Relaxed structures: F-43m ZnSe(111)A on P63mc ZnS(0001)B

4 cells of ZnSe(111)A on 4 of ZnS(0001)B, with [1-10] along [11-20]; the film is strained by −4.9% and −4.9% in the plane and +3.2% along its normal. The learned potential PET-MAD placed the film on the substrate, for up to three pairs of terminations. DFT then relaxed up to 6 Å on each side of the interface, with the rest of the substrate held and the rest of the film rigid, and the same atoms of each slab alone.

The interface (32 S, 28 Se and 60 Zn atoms), relaxed in r2SCAN+rVV10:
120
Lattice="7.5918 0 0 3.7959 6.5747 0 0 0 61.44" pbc="T T F"
S 5.688 1.098 6.846
Zn 4.025 2.058 8.288
Zn 7.359 2.056 8.287
Zn 9.49 5.75 8.27
S 9.487 3.288 8.764
Zn 5.692 5.486 9.168
S 5.693 3.295 9.388
S 7.593 6.573 9.39
S 11.386 6.574 9.391
Zn 9.486 3.29 11.199
Zn 5.693 3.307 11.694
Zn 3.807 6.571 11.697
Zn 7.577 6.571 11.694
S 1.897 1.178 12.332
S 3.726 4.347 12.331
S 7.657 4.348 12.332
S 5.691 1.1 12.394
Zn 1.898 1.096 14.676
Zn 5.694 1.096 14.676
Zn 3.796 4.383 14.676
Zn 7.592 4.383 14.676
S 0 0 15.456
S 3.796 0 15.456
S 1.898 3.287 15.456
S 5.694 3.287 15.456
Zn 0 0 17.779
Zn 3.796 0 17.779
Zn 1.898 3.287 17.779
Zn 5.694 3.287 17.779
S 3.796 2.192 18.558
S 7.592 2.192 18.558
S 5.694 5.479 18.558
S 9.49 5.479 18.558
Zn 3.796 2.192 20.889
Zn 7.592 2.192 20.889
Zn 5.694 5.479 20.889
Zn 9.49 5.479 20.889
S 0 0 21.668
S 3.796 0 21.668
S 1.898 3.287 21.668
S 5.694 3.287 21.668
Zn 0 0 23.991
Zn 3.796 0 23.991
Zn 1.898 3.287 23.991
Zn 5.694 3.287 23.991
S 1.898 1.096 24.771
S 5.694 1.096 24.771
S 3.796 4.383 24.771
S 7.592 4.383 24.771
Zn 1.897 1.096 27.084
Zn 5.693 1.099 27.098
Zn 3.798 4.382 27.098
Zn 7.589 4.382 27.097
S 0.005 0.004 27.872
S 3.789 0.003 27.871
S 1.897 3.282 27.872
S 5.693 3.289 27.89
Zn 0.048 0.029 30.189
Zn 3.748 0.029 30.187
Zn 1.899 3.233 30.189
Zn 5.695 3.288 30.213
S 3.799 2.194 31.008
S 7.591 2.196 31.009
S 5.695 5.477 31.008
Se 9.489 5.481 31.023
Zn 3.797 2.19 33.324
Zn 7.598 2.19 33.325
Zn 5.697 5.483 33.325
Zn 9.493 5.479 33.423
Se 1.901 1.097 34.272
Se 5.697 1.115 34.29
Se 3.814 4.375 34.289
Se 7.579 4.375 34.289
Zn 1.906 1.096 36.697
Zn 5.702 1.1 36.705
Zn 3.807 4.382 36.705
Zn 7.596 4.381 36.705
Se 0.007 0.001 37.637
Se 3.803 0.001 37.637
Se 1.905 3.288 37.637
Se 5.701 3.288 37.637
Zn 0.007 0 40.063
Zn 3.803 0 40.063
Zn 1.905 3.288 40.063
Zn 5.701 3.288 40.063
Se 3.803 2.192 41.001
Se 7.599 2.192 41.001
Se 5.701 5.48 41.001
Se 9.497 5.48 41.001
Zn 3.803 2.192 43.427
Zn 7.599 2.192 43.427
Zn 5.701 5.479 43.427
Zn 9.497 5.479 43.427
Se 1.905 1.096 44.365
Se 5.701 1.096 44.365
Se 3.803 4.384 44.365
Se 7.599 4.384 44.365
Zn 1.905 1.096 46.791
Zn 5.701 1.096 46.791
Zn 3.803 4.383 46.791
Zn 7.599 4.383 46.791
Se 0.007 0.001 47.728
Se 3.803 0.001 47.728
Se 1.905 3.288 47.728
Se 5.701 3.288 47.728
Zn 5.701 3.304 50.147
Zn 3.822 6.564 50.147
Zn 7.587 6.565 50.148
Zn 1.904 3.286 50.159
Se 3.822 2.18 51.099
Se 7.58 2.178 51.1
Se 5.704 5.478 51.072
Se 9.501 5.499 51.101
Zn 3.45 2.393 53.474
Zn 7.96 2.396 53.472
Zn 9.503 5.065 53.473
Zn 5.708 5.478 53.499
Se 1.908 1.04 54.594
Se 3.857 4.406 54.589
Se 7.56 4.408 54.593

The strained slab of F-43m ZnSe(111)A alone (28 Se and 28 Zn atoms), relaxed in r2SCAN+rVV10:
56
Lattice="7.5918 0 0 3.7959 6.5747 0 0 0 38.4" pbc="T T F"
Se 5.696 1.1 7.623
Zn 4.123 2.008 9.338
Zn 7.268 2.008 9.34
Zn 9.492 5.858 9.339
Zn 5.697 5.483 10.023
Se 1.901 1.229 10.194
Se 3.687 4.322 10.194
Se 7.706 4.322 10.194
Se 5.695 1.099 10.912
Zn 1.905 1.123 12.742
Zn 3.779 4.37 12.742
Zn 7.622 4.37 12.742
Zn 5.701 1.096 13.184
Se 0.007 0.001 13.793
Se 3.803 0.001 13.793
Se 1.905 3.288 13.793
Se 5.701 3.288 13.793
Zn 0.007 0 16.22
Zn 3.803 0 16.22
Zn 1.905 3.288 16.22
Zn 5.701 3.288 16.22
Se 3.803 2.192 17.157
Se 7.599 2.192 17.157
Se 5.701 5.48 17.157
Se 9.497 5.48 17.157
Zn 3.803 2.192 19.583
Zn 7.599 2.192 19.583
Zn 5.701 5.479 19.583
Zn 9.497 5.479 19.583
Se 1.905 1.096 20.521
Se 5.701 1.096 20.521
Se 3.803 4.384 20.521
Se 7.599 4.384 20.521
Zn 1.905 1.096 22.947
Zn 5.701 1.096 22.947
Zn 3.803 4.383 22.947
Zn 7.599 4.383 22.947
Se 0.007 0.001 23.884
Se 3.803 0.001 23.884
Se 1.905 3.288 23.884
Se 5.701 3.288 23.884
Zn 1.904 3.286 26.315
Zn 5.701 3.304 26.304
Zn 3.822 6.564 26.303
Zn 7.587 6.565 26.304
Se 5.704 5.478 27.229
Se 3.822 2.18 27.255
Se 7.58 2.178 27.256
Se 9.501 5.499 27.258
Zn 3.45 2.393 29.63
Zn 7.96 2.396 29.628
Zn 9.503 5.065 29.63
Zn 5.708 5.478 29.656
Se 3.857 4.406 30.745
Se 7.56 4.408 30.749
Se 1.908 1.04 30.75

The interface (32 S, 28 Se and 60 Zn atoms), relaxed in r2SCAN+rVV10:
120
Lattice="7.5918 0 0 3.7959 6.5747 0 0 0 61.44" pbc="T T F"
S 8.292 1.812 6.682
Zn 0.201 0.31 8.279
Zn 1.761 2.979 8.286
Zn 5.593 3.351 9.025
S 3.635 4.479 9.055
Zn 7.631 6.555 9.283
S 5.772 1.107 9.383
S 7.627 4.316 9.384
S 1.959 1.063 9.662
Zn 3.725 4.423 11.479
Zn 5.73 1.121 11.741
Zn 7.59 4.345 11.74
Zn 1.909 1.091 11.917
S 5.621 3.332 12.448
S 1.921 3.321 12.51
S 3.78 6.538 12.511
S 7.642 6.55 12.536
Zn 0 0 14.829
Zn 3.796 0 14.829
Zn 1.898 3.287 14.829
Zn 5.694 3.287 14.829
S 3.796 2.192 15.608
S 7.592 2.192 15.608
S 5.694 5.479 15.608
S 9.49 5.479 15.608
Zn 3.796 2.192 17.939
Zn 7.592 2.192 17.939
Zn 5.694 5.479 17.939
Zn 9.49 5.479 17.939
S 0 0 18.718
S 3.796 0 18.718
S 1.898 3.287 18.718
S 5.694 3.287 18.718
Zn 0 0 21.041
Zn 3.796 0 21.041
Zn 1.898 3.287 21.041
Zn 5.694 3.287 21.041
S 1.898 1.096 21.821
S 5.694 1.096 21.821
S 3.796 4.383 21.821
S 7.592 4.383 21.821
Zn 1.898 1.096 24.152
Zn 5.694 1.096 24.152
Zn 3.796 4.383 24.152
Zn 7.592 4.383 24.152
S 0 0 24.93
S 3.796 0 24.93
S 1.898 3.287 24.93
S 5.694 3.287 24.93
Zn 3.799 0.001 27.248
Zn 1.905 3.284 27.248
Zn 5.695 3.285 27.248
Zn 3.8 6.573 27.258
S 3.799 2.191 28.041
S 7.596 2.198 28.026
S 5.704 5.474 28.026
S 9.488 5.474 28.025
Zn 7.598 2.247 30.346
Zn 5.747 5.452 30.347
Zn 9.447 5.452 30.345
Zn 3.802 2.191 30.371
Se 0.005 0 31.188
S 3.801 0.002 31.171
S 1.907 3.287 31.168
S 5.696 3.286 31.17
Zn 1.903 3.289 33.487
Zn 5.705 3.289 33.488
Zn 7.6 6.573 33.487
Zn 0.009 0 33.588
Se 7.599 4.383 34.435
Se 1.922 1.107 34.454
Se 5.686 1.104 34.453
Se 3.804 4.364 34.453
Zn 1.912 1.097 36.868
Zn 5.702 1.098 36.869
Zn 3.807 4.379 36.868
Zn 7.602 4.382 36.86
Se 3.806 2.191 37.801
Se 7.602 2.191 37.801
Se 5.704 5.478 37.801
Se 9.5 5.478 37.801
Zn 3.806 2.191 40.227
Zn 7.602 2.191 40.227
Zn 5.704 5.478 40.227
Zn 9.5 5.478 40.227
Se 1.908 3.286 41.165
Se 5.704 3.286 41.165
Se 3.806 6.574 41.165
Se 7.602 6.574 41.165
Zn 0.01 -0.001 43.591
Zn 3.806 -0.001 43.591
Zn 1.908 3.287 43.591
Zn 5.704 3.287 43.591
Se 1.908 1.095 44.529
Se 5.704 1.095 44.529
Se 3.806 4.382 44.529
Se 7.602 4.382 44.529
Zn 1.908 1.095 46.955
Zn 5.704 1.095 46.955
Zn 3.806 4.383 46.955
Zn 7.602 4.383 46.955
Se 3.806 2.191 47.892
Se 7.602 2.191 47.892
Se 5.704 5.478 47.892
Se 9.5 5.478 47.892
Zn 3.807 2.175 50.312
Zn 7.602 2.192 50.323
Zn 5.723 5.489 50.311
Zn 9.488 5.488 50.312
Se 3.81 0.001 51.237
Se 1.927 3.299 51.263
Se 5.686 3.301 51.264
Se 3.81 6.554 51.265
Zn 7.609 0.414 53.638
Zn 6.065 3.083 53.636
Zn 9.148 3.086 53.638
Zn 3.814 0 53.664
Se 1.962 1.072 54.753
Se 5.665 1.071 54.757
Se 7.605 4.439 54.758
